Relaxed surfaces of SnMn2O6 (P-31m)

Miller indices refer to the conventional cell with roughly a = 4.9 Å, c = 4.4 Å. A slab's termination, or an adsorbate's site, needn't be the most stable one. Unless it was free, the lattice is the bulk crystal's, which may come from another functional.

A (10-11) slab (8 Mn, 24 O and 4 Sn atoms), relaxed in r2SCAN:
36
Lattice="4.8497 0 0 2.4241 6.1007 0 0 0 25.7257" pbc="T T F"
O 1.557 2.651 7.147
O 5.695 5.196 7.41
Mn 5.047 3.587 7.817
O 4.069 1.853 7.902
O 3.337 4.232 8.345
Sn 7.218 6.063 8.388
Mn 2.496 2.527 8.658
O 1.729 0.826 9.066
O 5.783 3.379 9.437
O 6.399 5.917 10.229
O 3.188 2.344 10.465
Mn 2.419 0.668 10.819
O 3.978 5.103 11.057
Sn 4.836 3.222 11.325
O 0.853 1.347 11.585
Mn 2.42 5.793 11.868
O 1.706 4.074 12.145
O 3.272 0.499 12.499
O 4.001 3.057 13.226
O 3.142 5.582 13.58
Mn 2.427 3.863 13.858
O 1.57 2.208 14.14
Sn 2.437 0.334 14.401
O 5.719 4.553 14.668
Mn 4.854 2.887 14.907
O 4.085 1.212 15.26
O 3.298 3.739 15.497
O 1.49 0.177 16.289
O 5.543 2.73 16.66
Mn 4.777 1.029 17.068
Sn 2.479 3.593 17.337
O 6.36 5.424 17.38
O 3.204 1.703 17.824
Mn 4.65 6.069 17.908
O 4.002 4.461 18.316
O 0.866 0.905 18.578

A (10-12) slab (24 Mn, 72 O and 12 Sn atoms), relaxed in r2SCAN:
108
Lattice="9.4946 0 0 0.0125 9.6874 0 0 0 25.8979" pbc="T T F"
O 2.844 0.446 7.023
O 2.85 5.29 7.023
O 8.971 4.583 7.206
O 8.977 9.427 7.206
Mn 1.228 0.21 7.648
Mn 1.234 5.053 7.648
O 4.562 3.333 7.783
O 4.568 8.177 7.783
O 5.572 0.889 8.164
O 5.578 5.733 8.164
Sn 7.373 0.005 8.285
O 0.82 1.715 8.344
Sn 7.379 4.849 8.285
O 0.827 6.559 8.344
Mn 3.863 4.808 8.502
Mn 3.869 9.652 8.502
O 6.946 3.036 9.023
O 2.12 4.146 8.95
O 6.952 7.88 9.023
O 2.126 8.99 8.95
Mn 5.118 2.456 9.233
Mn 5.125 7.3 9.233
O 3.494 1.596 9.514
O 3.5 6.44 9.514
O 8.227 0.88 9.867
O 8.233 5.723 9.867
Sn 1.666 2.421 10.027
Sn 1.673 7.264 10.027
O 4.634 4.024 10.122
O 4.64 8.867 10.122
O 9.269 3.315 10.383
O 9.276 8.158 10.383
Mn 7.625 2.426 10.71
Mn 7.631 7.27 10.71
O 5.913 1.686 10.851
O 5.919 6.529 10.851
O 1.082 0.72 11.107
O 1.088 5.564 11.107
Mn 8.87 0.003 11.386
Mn 8.877 4.847 11.386
O 7.203 3.999 11.601
O 7.21 8.842 11.601
O 2.405 3.292 11.742
O 2.411 8.136 11.742
Sn 5.322 0.014 11.891
Sn 5.328 4.857 11.891
O 8.32 1.594 12.237
O 8.326 6.438 12.237
O 3.474 0.87 12.288
O 3.48 5.713 12.288
Mn 1.846 0.004 12.639
Mn 1.852 4.847 12.639
O 0.136 4.132 12.932
O 0.142 8.976 12.932
O 4.806 3.144 12.966
O 4.812 7.988 12.966
Mn 3.09 2.429 13.259
Mn 3.096 7.272 13.259
O 1.462 1.563 13.61
O 1.468 6.406 13.61
O 6.111 0.838 13.66
O 6.117 5.682 13.66
Sn 9.109 2.418 14.007
Sn 9.115 7.262 14.007
O 2.538 3.984 14.156
O 2.544 8.828 14.156
O 7.233 3.277 14.297
O 7.24 8.121 14.297
Mn 5.56 2.429 14.512
Mn 5.566 7.273 14.512
O 3.854 1.712 14.791
O 3.86 6.556 14.791
O 8.517 0.747 15.047
O 8.524 5.59 15.047
Mn 6.806 0.006 15.188
Mn 6.812 4.85 15.188
O 5.167 3.961 15.515
O 5.173 8.805 15.515
O 0.308 3.252 15.776
O 0.314 8.096 15.776
Sn 3.269 0.011 15.87
Sn 3.276 4.855 15.87
O 6.203 1.552 16.031
O 6.21 6.396 16.031
O 1.442 0.836 16.384
O 1.448 5.68 16.384
Mn 9.318 4.82 16.665
Mn 9.325 9.663 16.665
O 2.822 3.13 16.948
O 7.491 4.24 16.875
O 2.828 7.973 16.948
O 7.497 9.083 16.875
Mn 1.079 2.468 17.396
Mn 1.086 7.311 17.396
O 4.115 0.717 17.554
Sn 7.057 2.427 17.613
O 4.122 5.561 17.554
Sn 7.064 7.271 17.613
O 8.859 1.543 17.734
O 8.865 6.387 17.734
O 0.38 3.943 18.115
O 0.387 8.786 18.115
Mn 3.708 2.223 18.25
Mn 3.714 7.066 18.25
O 5.466 2.693 18.692
O 5.472 7.537 18.692
O 2.092 1.986 18.875
O 2.098 6.83 18.875

A (2-1-12) slab (28 Mn, 84 O and 14 Sn atoms), relaxed in r2SCAN:
126
Lattice="8.3861 0 0 0 13.1397 0 0 0 26.5822" pbc="T T F"
O 0 0.52 7.16
O 0 7.09 7.16
O 1.427 5.002 8.003
O 6.959 5.002 8.003
O 1.427 11.572 8.003
O 6.959 11.572 8.003
Mn 1.279 0.156 8.354
Mn 7.108 0.156 8.354
Mn 1.279 6.726 8.354
Mn 7.108 6.726 8.354
Sn 0 3.611 8.471
Sn 0 10.181 8.471
O 1.487 2.141 8.551
O 6.899 2.141 8.551
O 1.487 8.711 8.551
O 6.899 8.711 8.551
O 4.193 2.441 8.771
O 4.193 9.011 8.771
O 2.816 0.214 9.474
O 5.57 0.214 9.474
O 2.816 6.783 9.474
O 5.57 6.783 9.474
O 0 0.09 9.637
O 0 6.66 9.637
Mn 2.839 2.112 9.882
Mn 5.547 2.112 9.882
Mn 2.839 8.682 9.882
Mn 5.547 8.682 9.882
Sn 4.193 5.419 10.129
Sn 4.193 11.989 10.129
O 2.708 3.974 10.279
O 5.678 3.974 10.279
O 2.708 10.544 10.279
O 5.678 10.544 10.279
O 0 4.069 10.446
O 0 10.639 10.446
O 4.193 1.913 11.207
O 4.193 8.483 11.207
O 1.477 2.018 11.292
O 6.909 2.018 11.292
O 1.477 8.588 11.292
O 6.909 8.588 11.292
Mn 1.41 3.854 11.636
Mn 6.976 3.854 11.636
Mn 1.41 10.424 11.636
Mn 6.976 10.424 11.636
Sn 0 0.639 11.698
Sn 0 7.209 11.698
O 1.485 5.744 11.938
O 6.901 5.744 11.938
O 1.485 12.314 11.938
O 6.901 12.314 11.938
O 4.193 5.875 12.082
O 4.193 12.444 12.082
O 0 3.686 12.874
O 0 10.256 12.874
O 2.713 3.81 12.981
O 5.673 3.81 12.981
O 2.713 10.38 12.981
O 5.673 10.38 12.981
Sn 4.193 2.381 13.291
Mn 2.77 5.666 13.291
Mn 5.616 5.666 13.291
Sn 4.193 8.951 13.291
Mn 2.77 12.236 13.291
Mn 5.616 12.236 13.291
O 2.713 0.953 13.601
O 5.673 0.953 13.601
O 2.713 7.523 13.601
O 5.673 7.523 13.601
O 0 1.076 13.709
O 0 7.646 13.709
O 4.193 5.458 14.5
O 4.193 12.028 14.5
O 1.485 5.588 14.644
O 6.901 5.588 14.644
O 1.485 12.158 14.644
O 6.901 12.158 14.644
Mn 1.41 0.909 14.946
Mn 6.976 0.909 14.946
Sn 0 4.124 14.884
Mn 1.41 7.479 14.946
Mn 6.976 7.479 14.946
Sn 0 10.693 14.884
O 1.477 2.745 15.29
O 6.909 2.745 15.29
O 1.477 9.315 15.29
O 6.909 9.315 15.29
O 4.193 2.849 15.375
O 4.193 9.419 15.375
O 0 0.693 16.137
O 0 7.263 16.137
O 2.708 0.788 16.303
O 5.678 0.788 16.303
O 2.708 7.358 16.303
O 5.678 7.358 16.303
Sn 4.193 5.914 16.454
Sn 4.193 12.483 16.454
Mn 2.839 2.651 16.701
Mn 5.547 2.651 16.701
Mn 2.839 9.221 16.701
Mn 5.547 9.221 16.701
O 0 4.673 16.945
O 0 11.243 16.945
O 2.816 4.549 17.108
O 5.57 4.549 17.108
O 2.816 11.119 17.108
O 5.57 11.119 17.108
O 4.193 2.321 17.811
O 4.193 8.891 17.811
O 1.487 2.622 18.031
O 6.899 2.622 18.031
O 1.487 9.192 18.031
O 6.899 9.192 18.031
Sn 0 1.152 18.111
Sn 0 7.721 18.111
Mn 1.279 4.606 18.228
Mn 7.108 4.606 18.228
Mn 1.279 11.176 18.228
Mn 7.108 11.176 18.228
O 1.427 6.33 18.579
O 6.959 6.33 18.579
O 1.427 12.9 18.579
O 6.959 12.9 18.579
O 0 4.243 19.422
O 0 10.812 19.422

A (11-22) slab (28 Mn, 84 O and 14 Sn atoms), relaxed in r2SCAN:
126
Lattice="8.3861 0 0 0 13.1375 0 0 0 24.6592" pbc="T T F"
O 0 2.065 6.977
O 0 8.634 6.977
O 0 4.691 7.174
O 0 11.26 7.174
O 2.571 1.966 7.265
O 5.815 1.966 7.265
O 2.571 8.535 7.265
O 5.815 8.535 7.265
Mn 1.484 3.335 7.496
Mn 6.902 3.335 7.496
Mn 1.484 9.904 7.496
Mn 6.902 9.904 7.496
Sn 0 0.112 7.613
O 2.683 4.585 7.584
O 5.703 4.585 7.584
Sn 0 6.681 7.613
O 2.683 11.154 7.584
O 5.703 11.154 7.584
O 4.193 0.289 8.673
O 4.193 6.858 8.673
O 1.528 0.145 8.884
O 6.858 0.145 8.884
Sn 4.193 4.78 8.947
O 1.528 6.714 8.884
O 6.858 6.714 8.884
Sn 4.193 11.349 8.947
Mn 2.817 1.506 9
Mn 5.569 1.506 9
Mn 2.817 8.075 9
Mn 5.569 8.075 9
O 1.44 2.836 9.235
O 6.947 2.836 9.235
O 1.44 9.404 9.235
O 6.947 9.404 9.235
O 4.193 2.721 9.304
O 4.193 9.289 9.304
O 0 5.055 10.371
O 0 11.623 10.371
O 2.733 4.959 10.509
O 5.653 4.959 10.509
O 2.733 11.527 10.509
O 5.653 11.527 10.509
Sn 0 3.004 10.734
Mn 1.426 6.276 10.708
Mn 6.96 6.276 10.708
Sn 0 9.573 10.734
Mn 1.426 12.845 10.708
Mn 6.96 12.845 10.708
O 2.728 1.031 10.868
O 5.658 1.031 10.868
O 2.728 7.599 10.868
O 5.658 7.599 10.868
O 0 0.936 10.95
O 0 7.505 10.95
O 4.193 3.26 12.029
O 4.193 9.829 12.029
O 1.488 3.16 12.146
O 6.898 3.16 12.146
O 1.488 9.728 12.146
O 6.898 9.728 12.146
Sn 4.193 1.199 12.33
Mn 2.82 4.483 12.33
Mn 5.567 4.483 12.33
Sn 4.193 7.768 12.33
Mn 2.82 11.052 12.33
Mn 5.567 11.052 12.33
O 1.488 5.807 12.513
O 6.898 5.807 12.513
O 1.488 12.376 12.513
O 6.898 12.376 12.513
O 4.193 5.706 12.63
O 4.193 12.275 12.63
O 0 1.461 13.709
O 0 8.03 13.709
O 2.728 1.367 13.791
O 5.658 1.367 13.791
O 2.728 7.936 13.791
O 5.658 7.936 13.791
Sn 0 5.962 13.925
Sn 0 12.531 13.925
Mn 1.426 2.69 13.951
Mn 6.96 2.69 13.951
Mn 1.426 9.259 13.951
Mn 6.96 9.259 13.951
O 2.733 4.008 14.15
O 5.653 4.008 14.15
O 2.733 10.577 14.15
O 5.653 10.577 14.15
O 0 3.912 14.288
O 0 10.481 14.288
O 1.44 6.131 15.424
O 6.947 6.131 15.424
O 4.193 6.246 15.355
O 1.44 12.7 15.424
O 6.947 12.7 15.424
O 4.193 12.814 15.355
Mn 2.817 0.892 15.659
Mn 5.569 0.892 15.659
Sn 4.193 4.186 15.712
Mn 2.817 7.46 15.659
Mn 5.569 7.46 15.659
Sn 4.193 10.755 15.712
O 1.528 2.253 15.775
O 6.858 2.253 15.775
O 1.528 8.821 15.775
O 6.858 8.821 15.775
O 4.193 2.109 15.986
O 4.193 8.677 15.986
Sn 0 2.285 17.046
Sn 0 8.854 17.046
O 2.683 4.381 17.075
O 5.703 4.381 17.075
O 2.683 10.95 17.075
O 5.703 10.95 17.075
Mn 1.484 5.631 17.163
Mn 6.902 5.631 17.163
Mn 1.484 12.2 17.163
Mn 6.902 12.2 17.163
O 2.571 0.431 17.395
O 5.815 0.431 17.395
O 2.571 7 17.395
O 5.815 7 17.395
O 0 4.275 17.485
O 0 10.844 17.485
O 0 0.332 17.682
O 0 6.901 17.682
